Relaxed structures: C2/m BiSe2(10-1) on P4/nbm BaAl2Te4(100)

2 cells of BiSe2(10-1) on 2 of BaAl2Te4(100), with [010] along [010]; the film is strained by +2.6% and −0.1% in the plane and −0.8% along its normal. The learned potential PET-MAD placed the film on the substrate, for up to three pairs of terminations. DFT then relaxed up to 6 Å on each side of the interface, with the rest of the substrate held and the rest of the film rigid, and the same atoms of each slab alone.

The interface (20 Al, 10 Ba, 32 Bi, 64 Se and 40 Te atoms), relaxed in r2SCAN+rVV10:
166
Lattice="0 8.5429 0 -13.4352 0 0 0 0 60.48" pbc="T T F"
Te -11.756 2.79 7.785
Te -5.039 2.79 7.785
Te -8.393 5.761 7.784
Te -1.676 5.761 7.784
Al -6.718 4.273 9.145
Al -0.001 4.273 9.145
Al -10.075 4.275 9.172
Al -3.358 4.275 9.172
Ba -6.72 0 9.394
Ba -0.002 0 9.394
Te -8.398 2.844 10.629
Te -1.681 2.844 10.629
Te -11.755 5.702 10.629
Te -5.037 5.702 10.629
Te -11.742 1.444 12.097
Te -5.024 1.444 12.097
Te -8.409 7.101 12.094
Te -1.692 7.101 12.094
Al -10.076 0 13.519
Al -6.718 0 13.519
Al -3.359 0 13.519
Al 0 0 13.519
Ba -6.718 4.271 13.519
Ba 0 4.271 13.519
Te -8.407 1.436 14.955
Te -1.69 1.436 14.955
Te -11.745 7.107 14.955
Te -5.028 7.107 14.955
Te -11.745 2.836 16.355
Te -5.028 2.836 16.355
Te -8.407 5.707 16.355
Te -1.69 5.707 16.355
Ba -6.718 0 17.79
Ba 0 0 17.79
Al -10.076 4.271 17.79
Al -6.718 4.271 17.79
Al -3.359 4.271 17.79
Al 0 4.271 17.79
Te -8.407 2.836 19.226
Te -1.69 2.836 19.226
Te -11.745 5.707 19.226
Te -5.028 5.707 19.226
Te -11.745 1.436 20.626
Te -5.028 1.436 20.626
Te -8.407 7.107 20.626
Te -1.69 7.107 20.626
Al -10.076 0 22.062
Al -6.718 0 22.062
Al -3.359 0 22.062
Al 0 0 22.062
Ba -6.718 4.271 22.062
Ba 0 4.271 22.062
Te -1.688 1.445 23.495
Te -8.406 1.463 23.477
Te -5.01 7.099 23.473
Te -11.75 7.159 23.523
Te -8.285 5.798 24.791
Te -11.801 2.885 24.927
Te -4.951 2.909 24.924
Te -1.603 5.845 24.954
Al -10.059 4.414 26.105
Ba -6.646 0.079 26.215
Al -6.591 4.431 26.305
Al -13.358 4.444 26.443
Al -3.28 4.383 26.365
Ba -0.026 0.183 26.485
Te -11.506 6.041 27.508
Te -8.441 2.981 27.621
Te -4.956 5.854 27.747
Te -1.624 3.065 27.898
Se -7.579 8.014 29.207
Bi -8.626 5.461 29.805
Se -12.625 0.076 29.9
Se -12.369 4.17 30.33
Bi -9.615 0.965 30.366
Se -6.374 4.274 30.684
Se -2.563 0.11 31.317
Se -2.583 4.34 31.345
Bi -0.159 1.979 31.637
Bi -0.342 6.067 31.575
Se -8.239 3.112 31.735
Se -8.941 7.264 31.985
Se -10.841 2.183 33.003
Se -10.913 6.628 33.107
Se -3.472 0.234 33.499
Se -3.413 4.547 33.566
Bi -5.499 6.584 33.717
Bi -5.578 2.346 33.755
Se -0.054 4.508 34.141
Se -0.106 0.159 34.197
Se -7.395 0.26 34.636
Se -7.407 4.516 34.654
Bi -10.929 0.259 35.025
Bi -10.926 4.417 35.12
Bi -1.131 2.329 35.905
Bi -1.131 6.6 35.905
Se -4.682 2.32 36.312
Se -4.682 6.591 36.312
Se -12.015 2.304 36.845
Se -12.015 6.575 36.845
Bi -6.501 0.172 37.203
Bi -6.501 4.444 37.203
Se -8.634 2.323 37.315
Se -8.634 6.595 37.315
Se -1.192 0.219 37.958
Se -1.192 4.491 37.958
Se -3.321 0.153 38.955
Se -3.321 4.424 38.955
Se -9.314 2.325 39.592
Se -9.314 6.597 39.592
Bi -11.441 0.177 39.708
Bi -11.441 4.449 39.708
Se -5.932 2.337 40.067
Se -5.932 6.608 40.067
Se -13.261 2.316 40.6
Se -13.261 6.587 40.6
Bi -3.38 2.307 41.007
Bi -3.38 6.578 41.007
Bi -6.966 0.193 41.862
Bi -6.966 4.465 41.862
Se -10.517 0.184 42.269
Se -10.517 4.455 42.269
Se -4.414 0.168 42.802
Se -4.414 4.439 42.802
Bi -12.335 2.308 43.159
Bi -12.335 6.579 43.159
Se -1.034 0.188 43.271
Se -1.034 4.459 43.271
Se -7.027 2.355 43.914
Se -7.027 6.627 43.914
Se -9.156 2.289 44.911
Se -9.156 6.56 44.911
Se -1.714 0.19 45.548
Se -1.714 4.461 45.548
Bi -3.841 2.313 45.664
Bi -3.841 6.585 45.664
Se -11.767 0.201 46.023
Se -11.767 4.472 46.023
Se -5.66 0.18 46.556
Se -5.66 4.452 46.556
Bi -9.215 0.171 46.963
Bi -9.215 4.443 46.963
Bi -12.801 2.329 47.818
Bi -12.801 6.6 47.818
Se -2.928 2.315 48.218
Se -2.928 6.586 48.218
Se -10.254 2.279 48.736
Se -10.254 6.551 48.736
Bi -4.795 0.154 49.182
Bi -4.795 4.425 49.182
Se -6.885 2.333 49.308
Se -6.885 6.604 49.308
Se -12.852 0.217 49.844
Se -12.852 4.488 49.844
Se -1.575 4.052 50.83
Se -1.575 8.323 50.83
Bi -10.072 0.051 51.378
Bi -10.072 4.322 51.378
Se -7.822 2.29 51.481
Se -7.822 6.562 51.481
Se -4.127 2.646 52.12
Se -4.127 6.917 52.12
Bi -1.727 1.986 52.645
Bi -1.727 6.258 52.645
Se -11.112 2.252 52.867
Se -11.112 6.524 52.867

The strained slab of C2/m BiSe2(10-1) alone (32 Bi and 64 Se atoms), relaxed in r2SCAN+rVV10:
96
Lattice="0 8.5429 0 -13.4352 0 0 0 0 38.4" pbc="T T F"
Se -8.366 8.237 6.998
Bi -9.094 5.887 8.065
Se -6.771 4.621 8.302
Se -12.714 4.476 8.604
Se -12.43 0.27 8.659
Bi -9.689 1.036 8.965
Se -2.395 0.274 9.93
Se -8.003 3.409 9.942
Se -2.485 4.547 10.045
Bi -0.351 6.382 10.222
Bi -13.405 2.296 10.252
Se -8.829 7.275 10.466
Se -10.666 2.415 11.653
Se -10.781 6.734 11.671
Se -3.386 0.359 12.084
Se -3.429 4.655 12.216
Bi -5.612 2.527 12.31
Bi -5.415 6.78 12.3
Se -13.405 4.656 12.72
Se -0.048 0.311 12.754
Se -7.374 0.381 13.191
Se -7.381 4.622 13.199
Bi -10.906 0.399 13.63
Bi -10.828 4.498 13.678
Bi -1.102 2.478 14.472
Bi -1.102 6.75 14.472
Se -4.652 2.469 14.879
Se -4.652 6.741 14.879
Se -11.985 2.453 15.412
Se -11.985 6.725 15.412
Bi -6.471 0.322 15.77
Bi -6.471 4.593 15.77
Se -8.605 2.473 15.882
Se -8.605 6.744 15.882
Se -1.162 0.369 16.524
Se -1.162 4.64 16.524
Se -3.291 0.303 17.521
Se -3.291 4.574 17.521
Se -9.284 2.475 18.159
Se -9.284 6.746 18.159
Bi -11.412 0.327 18.275
Bi -11.412 4.598 18.275
Se -5.902 2.486 18.634
Se -5.902 6.758 18.634
Se -13.231 2.465 19.166
Se -13.231 6.737 19.166
Bi -3.35 2.456 19.573
Bi -3.35 6.728 19.573
Bi -6.937 0.343 20.428
Bi -6.937 4.614 20.428
Se -10.487 0.334 20.835
Se -10.487 4.605 20.835
Se -4.385 0.318 21.368
Se -4.385 4.589 21.368
Bi -12.306 2.458 21.726
Bi -12.306 6.729 21.726
Se -1.004 0.337 21.838
Se -1.004 4.609 21.838
Se -6.997 2.505 22.481
Se -6.997 6.776 22.481
Se -9.126 2.438 23.478
Se -9.126 6.71 23.478
Se -1.684 0.339 24.115
Se -1.684 4.611 24.115
Bi -3.812 2.463 24.231
Bi -3.812 6.734 24.231
Se -11.737 0.35 24.59
Se -11.737 4.622 24.59
Se -5.631 0.33 25.123
Se -5.631 4.601 25.123
Bi -9.185 0.321 25.53
Bi -9.185 4.592 25.53
Bi -12.771 2.478 26.384
Bi -12.771 6.75 26.384
Se -2.898 2.464 26.784
Se -2.898 6.736 26.784
Se -10.224 2.429 27.303
Se -10.224 6.7 27.303
Bi -4.766 0.303 27.748
Bi -4.766 4.575 27.748
Se -6.855 2.482 27.875
Se -6.855 6.754 27.875
Se -12.822 0.367 28.411
Se -12.822 4.638 28.411
Se -1.545 4.202 29.397
Se -1.545 8.473 29.397
Bi -10.042 0.2 29.945
Bi -10.042 4.472 29.945
Se -7.793 2.44 30.047
Se -7.793 6.711 30.047
Se -4.097 2.795 30.687
Se -4.097 7.067 30.687
Bi -1.698 2.136 31.211
Bi -1.698 6.407 31.211
Se -11.082 2.402 31.434
Se -11.082 6.673 31.434
